Relaxed surfaces of CaSF (Cmce)

Miller indices refer to the conventional cell with roughly a = 12.4 Å, b = 5.8 Å, c = 5.8 Å. A slab's termination, or an adsorbate's site, needn't be the most stable one. Unless it was free, the lattice is the bulk crystal's, which may come from another functional.

A (311) slab (16 Ca, 16 F and 16 S atoms), relaxed in r2SCAN:
48
Lattice="8.1606 0 0 2.0261 8.7042 0 0 0 25.2536" pbc="T T F"
S 6.111 8.452 6.799
F 2.037 3.212 7.686
F 6.114 3.344 7.865
Ca 2.143 0.928 8.333
Ca 5.987 0.999 8.328
S 3.068 6.959 8.285
S 9.102 6.96 8.259
Ca 8.243 4.149 8.43
Ca 3.999 4.208 8.446
S 6.092 7.47 8.676
F 8.183 1.781 8.959
F 4.016 2.011 9.193
S 2.057 4.912 10.507
F 2.006 0.613 10.644
F 6.125 0.686 10.565
S 5.094 4.448 11.026
S 7.182 4.395 11.015
Ca 4.01 7.066 11.02
Ca 8.188 7.056 10.97
Ca 4.068 1.446 11.422
Ca 8.141 1.514 11.372
F 6.157 7.826 11.902
F 1.965 7.946 11.89
S 2.041 3.436 11.997
S 6.101 2.302 13.257
F 8.203 6.497 13.364
F 4.01 6.616 13.351
Ca 4.074 4.292 13.832
Ca 8.161 4.224 13.881
S 0.959 1.343 14.239
S 3.048 1.291 14.228
Ca 6.158 7.376 14.234
Ca 1.98 7.387 14.284
F 6.135 5.125 14.61
S 6.085 0.827 14.747
F 2.016 5.052 14.689
F 4.126 3.727 16.061
F 8.119 3.957 16.295
S 4.076 6.972 16.578
Ca 4.143 1.53 16.807
Ca 8.06 1.589 16.823
Ca 2.154 4.739 16.926
Ca 5.999 4.81 16.92
S 7.1 7.483 16.969
S 9.227 7.482 16.994
F 2.028 2.394 17.388
F 6.105 2.526 17.568
S 4.057 5.99 18.454

A (111) slab (12 Ca, 12 F and 12 S atoms), relaxed in r2SCAN with the first 12 atoms held:
36
Lattice="6.8299 0 0 2.4432 7.7862 0 0 0 27.6425" pbc="T T F"
S 6.517 1.133 12.379
S 7.143 3.134 12.382
F 3.448 3.248 13.296
S 7.738 6.124 13.376
F 4.603 7.045 13.402
Ca 3.92 0.903 13.735
Ca 5.142 4.796 13.735
Ca 1.688 3.737 14.901
Ca 2.91 7.63 14.901
F 2.227 1.488 15.234
S 5.922 2.409 15.26
F 3.382 5.285 15.34
S 0.62 0.783 8.772
S 1.322 2.786 8.794
F 5.875 6.682 9.669
F 4.698 2.815 9.862
Ca 4.965 0.595 9.956
Ca 6.249 4.424 9.988
Ca 4.111 7.277 11.042
Ca 2.873 3.342 11.08
S 8.369 5.921 11.344
F 3.247 1.072 11.512
F 4.575 5.028 11.464
S 7.165 7.433 16.318
S 6.428 5.474 16.514
S 5.321 2.758 17.227
F 2.149 3.552 17.184
F 3.653 7.466 17.229
Ca 2.802 1.398 17.615
Ca 3.777 5.129 17.634
Ca 6.239 0.35 18.653
Ca 7.338 4.003 18.801
F 1.936 5.848 18.874
F 1.035 1.827 18.981
S 4.718 3.707 19.987
S 4.246 1.628 20.087

A (101) slab (16 Ca, 16 F and 16 S atoms), relaxed in r2SCAN:
48
Lattice="5.777 0 0 0 13.6542 0 0 0 24.4303" pbc="T T F"
S 1.836 0.239 7.271
S 3.941 7.067 7.271
Ca 0.075 5.083 7.844
Ca 5.702 11.91 7.844
F 4.503 3.405 8.395
F 1.274 10.232 8.395
F 1.405 3.465 8.532
F 4.372 10.292 8.532
S 2.374 6.678 8.662
S 3.403 13.505 8.662
Ca 0.096 1.734 9.12
Ca 5.681 8.561 9.12
Ca 2.998 3.895 10.051
Ca 2.779 10.722 10.051
S 5.098 6.009 10.297
S 0.679 12.836 10.297
F 4.448 2.142 10.919
F 1.329 8.969 10.919
F 1.563 2.227 10.961
F 4.214 9.054 10.961
S 0.842 5.324 11.562
S 4.935 12.151 11.562
Ca 2.874 0.49 11.682
Ca 2.903 7.317 11.682
Ca 0.014 2.688 12.749
Ca 5.763 9.515 12.749
S 3.731 4.681 12.868
S 2.046 11.508 12.868
F 1.325 0.951 13.469
F 4.217 1.036 13.511
F 4.452 7.778 13.469
F 1.56 7.863 13.511
S 2.209 3.996 14.133
S 3.568 10.823 14.133
Ca 0.11 6.11 14.379
Ca 5.667 12.937 14.379
Ca 2.793 1.444 15.31
Ca 2.984 8.271 15.31
S 5.263 3.327 15.768
S 0.514 10.154 15.768
F 4.293 6.54 15.898
F 1.484 13.367 15.898
F 1.615 6.6 16.035
F 4.162 13.427 16.035
Ca 2.964 4.922 16.586
Ca 2.813 11.749 16.586
S 1.052 2.938 17.159
S 4.725 9.765 17.159

A (110) slab (8 Ca, 8 F and 8 S atoms), relaxed in r2SCAN:
24
Lattice="5.7638 0 0 0 6.8299 0 0 0 24.4481" pbc="T T F"
S 4.792 5.383 7.285
Ca 2.905 0.552 7.839
F 4.279 2.166 8.419
F 1.597 2.226 8.495
S 0.601 5.802 8.658
Ca 2.966 3.901 9.123
Ca 0.03 1.716 10.045
S 3.623 6.442 10.297
F 4.38 3.386 10.893
F 1.5 3.488 10.989
S 2.112 0.303 11.571
Ca 0.036 5.128 11.694
Ca 2.917 2.923 12.755
S 4.994 0.919 12.877
F 4.382 4.564 13.459
F 1.498 4.665 13.555
S 0.741 1.61 14.151
Ca 2.912 6.336 14.403
Ca 0.084 4.151 15.325
S 3.482 2.25 15.79
F 4.479 5.825 15.953
F 1.397 5.885 16.029
Ca 0.023 0.67 16.609
S 1.91 2.669 17.163

A (111) slab (24 Ca, 24 F and 24 S atoms), relaxed in r2SCAN with the first 28 atoms held:
72
Lattice="8.9369 0 0 -2.232 11.901 0 0 0 26.6487" pbc="T T F"
S 7.796 0.283 11.388
S 6.361 1.811 11.385
S 2.211 6.234 11.388
S 0.776 7.762 11.385
F 0.772 3.446 12.303
F 4.125 9.397 12.303
F 3.514 0.576 12.409
S 4.525 4.247 12.382
F 6.866 6.527 12.409
S -1.06 10.198 12.382
Ca 1.29 1.211 12.741
Ca 7.435 4.186 12.741
Ca 4.643 7.161 12.741
Ca 1.85 10.137 12.741
Ca 4.855 1.765 13.908
Ca 2.062 4.74 13.908
Ca -0.73 7.715 13.908
Ca 5.415 10.69 13.908
F -0.161 5.374 14.24
F 3.191 11.325 14.24
S 7.765 1.703 14.266
F 2.58 2.504 14.346
S 2.18 7.654 14.266
F 5.932 8.455 14.346
S 5.929 4.139 15.264
S 4.493 5.667 15.26
S 0.344 10.09 15.264
S -1.091 11.618 15.26
S 5.096 1.664 7.43
S 5.295 10.95 7.425
S 0.781 6.336 8.329
S 6.431 0.462 8.486
F 5.915 5.643 8.605
F 0.387 11.439 8.655
F -0.143 2.646 8.762
F 3.19 8.591 8.781
Ca 6.646 3.467 8.904
Ca 0.488 0.428 8.959
Ca 3.656 6.412 8.981
Ca 1.053 9.181 8.978
Ca 3.923 0.841 10.029
Ca 1.087 4.019 10.042
Ca 7.354 6.793 10
Ca 4.517 9.818 10.074
S 4.046 3.789 10.338
S -1.55 9.721 10.334
F 1.775 1.568 10.444
F 5.088 7.51 10.435
F 7.821 4.635 10.546
F 2.28 10.557 10.52
F 4.468 1.316 16.103
F -1.16 7.295 16.129
F 1.578 4.383 16.205
F 4.969 10.341 16.214
S 8.244 2.161 16.311
S 2.67 8.13 16.315
Ca 2.266 1.932 16.607
Ca -0.571 5.109 16.62
Ca 5.541 8.034 16.574
Ca 2.704 11.058 16.648
Ca 5.644 2.484 17.745
Ca 2.864 5.523 17.689
Ca 0.068 8.671 17.671
Ca 6.401 11.44 17.668
F 3.496 3.304 17.886
F 6.868 9.261 17.868
F 6.375 0.307 18.044
F 0.733 6.412 17.994
S 5.859 5.488 18.163
S 0.34 11.516 18.32
S 7.193 4.287 19.218
S 4.762 6.902 19.223

A (312) slab (20 Ca, 20 F and 20 S atoms), relaxed in r2SCAN:
60
Lattice="8.9369 0 0 1.4853 10.5447 0 0 0 25.8943" pbc="T T F"
F 5.391 1.308 7.671
Ca 3.2 1.808 7.973
S 6.098 7.172 8.239
S 4.141 9.74 8.171
S 0.514 2.844 8.401
Ca 6.569 3 8.686
F 4.371 3.605 8.686
F 9.339 9.102 8.686
Ca 7.128 9.798 8.687
S 7.511 5.747 8.788
Ca 0.34 0.14 9.567
Ca 9.853 7.122 9.748
F 7.069 0.998 9.767
F 3.001 6.325 9.955
S 0.749 3.886 10.232
Ca 4.428 7.993 10.457
S 2.732 1.577 10.69
F 6.076 3.423 10.84
Ca 3.743 4.337 10.756
F 2.217 8.823 10.802
S 7.342 7.984 10.966
S 4.174 0.129 11.106
Ca 7.281 5.16 11.808
F 5.087 5.868 11.833
F 8.767 0.704 11.924
Ca 6.586 1.476 12.002
S 9.722 6.523 12.693
S 7.869 9.053 12.662
Ca 1.115 2.376 12.867
F 4.07 8.355 12.864
F 7.855 3.237 13.03
Ca 1.873 9.216 13.027
S 4.056 2.539 13.233
S 2.203 5.069 13.201
Ca 5.338 10.116 13.892
F 1.672 0.343 13.97
F 6.838 5.724 14.062
Ca 4.644 6.432 14.086
S 6.265 0.918 14.788
S 4.583 3.608 14.928
F 0.771 2.769 15.092
Ca 8.181 7.254 15.138
F 5.849 8.168 15.054
S 9.192 10.015 15.204
Ca 7.497 3.599 15.437
S 2.239 7.706 15.663
F 8.923 5.267 15.939
F 3.37 0.049 16.127
Ca 2.072 4.47 16.146
Ca 1.162 0.907 16.328
S 4.414 5.845 17.106
Ca 4.797 1.794 17.208
F 2.586 2.49 17.208
F 7.554 7.987 17.208
Ca 5.355 8.592 17.209
S 2.473 8.748 17.493
S 7.783 1.851 17.724
S 5.826 4.42 17.655
Ca 8.725 9.783 17.921
F 6.533 10.284 18.224

A (201) slab (24 Ca, 24 F and 24 S atoms), relaxed in r2SCAN:
72
Lattice="8.9369 0 0 -3.7344 10.9339 0 0 0 26.5886" pbc="T T F"
S -0.519 1.83 7.022
S 1.512 1.521 7.158
S -0.344 5.863 7.752
F 4.339 3.258 8.032
Ca 5.757 5.109 8.027
Ca 3.523 10.329 8.049
F 2.401 8.405 8.055
F 1.315 10.833 8.132
F 3.562 5.736 8.2
Ca 0.151 8.745 8.165
S -2.664 9.28 8.249
Ca 2.034 4.089 8.26
S 7.71 2.005 9
S 5.887 7.628 9.543
Ca 4.642 1.655 9.611
Ca 2.967 7.145 9.867
F 2.423 2.582 10.075
Ca 1.192 0.521 10.209
F 0.621 8.014 10.215
F 1.619 5.242 10.302
F -0.4 10.789 10.274
Ca -0.578 5.999 10.445
S 6.089 4.198 10.573
S 3.994 9.82 10.729
S 6.313 0.157 11.621
S 4.681 5.395 11.614
Ca 0.143 9.374 12.039
F 0.633 1.791 12.143
Ca 2.037 3.791 12.051
F -0.198 4.516 12.329
F -1.132 7.293 12.289
F -2.09 10.003 12.257
Ca 5.57 8.091 12.447
Ca 7.382 2.631 12.577
S 4.459 2.41 12.734
S 2.722 7.796 12.679
S 2.21 6.108 13.826
S 3.944 0.74 13.905
Ca 1.085 0.46 14.082
Ca -0.775 5.929 14.136
F 5.937 6.747 14.339
F 4.971 9.493 14.314
F 7.782 1.279 14.381
F 6.845 4.012 14.365
Ca 4.634 4.703 14.529
Ca 2.755 10.151 14.501
S 0.405 8.398 14.922
S 2.031 3.137 14.99
S -1.047 9.642 15.773
S 0.599 4.282 16.056
Ca 5.461 8.042 16.221
F 6.045 0.529 16.412
Ca 7.295 2.502 16.382
F 5.085 3.254 16.382
F 4.159 5.98 16.447
F 3.259 8.743 16.415
Ca 3.728 1.311 16.743
Ca 1.961 6.758 16.845
S 0.851 0.899 16.961
S -1.34 6.461 17.273
Ca 4.577 4.584 18.235
S -3.276 10.148 18.182
Ca 2.734 10.21 18.223
F 3.244 2.754 18.439
F 1.477 8.299 18.447
Ca -0.724 8.928 18.433
F 0.537 10.808 18.436
F 2.398 5.263 18.548
Ca 1.037 3.289 18.631
S 6.208 6.911 18.823
S 7.176 3.667 18.98
S 7.622 1.643 19.376
